Relaxed crystal structures

LiNbO2 (R3m), relaxed in r2SCAN+rVV10:
{"group": "R3m", "cell": {"a": 2.889, "c": 15.823}, "sites": [["Nb", "3a", 0, 0, 0], ["O", "3a", 0, 0, 0.4176], ["O", "3a", 0, 0, 0.2495], ["Li", "3a", 0, 0, 0.8284]]}

MgNb2O4 (R3m), relaxed in r2SCAN+rVV10:
{"group": "R3m", "cell": {"a": 2.941, "c": 30.632}, "sites": [["Nb", "3a", 0, 0, 0], ["Nb", "3a", 0, 0, 0.5112], ["Mg", "3a", 0, 0, 0.4206], ["O", "3a", 0, 0, 0.6292], ["O", "3a", 0, 0, 0.7158], ["O", "3a", 0, 0, 0.1279], ["O", "3a", 0, 0, 0.2154]]}

MgNb2O4 (P-3m1), relaxed in r2SCAN+rVV10:
{"group": "P-3m1", "cell": {"a": 2.947, "c": 10.129}, "sites": [["Mg", "1a", 0, 0, 0], ["O", "2d", "1/3", "2/3", 0.1165], ["Nb", "2d", "2/3", "1/3", 0.2646], ["O", "2d", "1/3", "2/3", 0.3779]]}

RbNbO2 (Pma2), relaxed in r2SCAN+rVV10:
{"group": "Pma2", "cell": {"a": 5.911, "b": 11.554, "c": 5.127}, "sites": [["Nb", "2c", 0.25, -0.0023, 0], ["Nb", "2a", 0, 0, 0.4983], ["O", "2c", 0.25, 0.1054, 0.3336], ["O", "2c", 0.25, 0.8919, 0.3308], ["O", "4d", 0.0035, 0.1084, 0.8331], ["Rb", "2c", 0.25, 0.2914, 0.0545], ["Rb", "2c", 0.75, 0.2853, 0.6371]]}

SnNb2O4 (R3m), relaxed in r2SCAN+rVV10:
{"group": "R3m", "cell": {"a": 5.821, "c": 21.234}, "sites": [["Nb", "3a", 0, 0, 0], ["Nb", "9b", 0.4966, 0.5034, -0.0004], ["O", "3a", 0, 0, 0.392], ["O", "3a", 0, 0, 0.2734], ["O", "9b", 0.8284, 0.1716, 0.0621], ["O", "9b", 0.8287, 0.1713, 0.9374], ["Sn", "3a", 0, 0, 0.7967], ["Sn", "3a", 0, 0, 0.536]]}

NbOCl (R3m), relaxed in r2SCAN+rVV10:
{"group": "R3m", "cell": {"a": 3.075, "c": 16.523}, "sites": [["Nb", "3a", 0, 0, 0], ["O", "3a", 0, 0, 0.2649], ["Cl", "3a", 0, 0, 0.4382]]}

NbO2I (Cm), relaxed in r2SCAN+rVV10:
{"group": "Cm", "cell": {"a": 5.434, "b": 5.418, "c": 5.944, "beta": 85.82}, "sites": [["Nb", "2a", 0.025, 0, 0.065], ["O", "4b", 0.2472, 0.2541, 0.0194], ["I", "2a", -0.043, 0, 0.5141]]}

NbO2I (Ama2), relaxed in r2SCAN+rVV10:
{"group": "Ama2", "cell": {"a": 3.884, "b": 22.136, "c": 3.926}, "sites": [["Nb", "4b", 0.25, 0.0592, 0.05], ["O", "4b", 0.25, 0.0584, 0.507], ["O", "4b", 0.75, 0.0387, 0.0041], ["I", "4b", 0.25, 0.1793, -0.0074]]}

NbOI3 (Cm), relaxed in r2SCAN+rVV10:
{"group": "Im", "cell": {"a": 7.347, "b": 12.094, "c": 3.884, "beta": 90.73}, "sites": [["Nb", "2a", 0.035, 0, 0.045], ["O", "2a", 0.0348, 0, 0.527], ["I", "2a", 0.3951, 0, 0.0304], ["I", "4b", 0.8585, 0.1911, 1.0173]]}
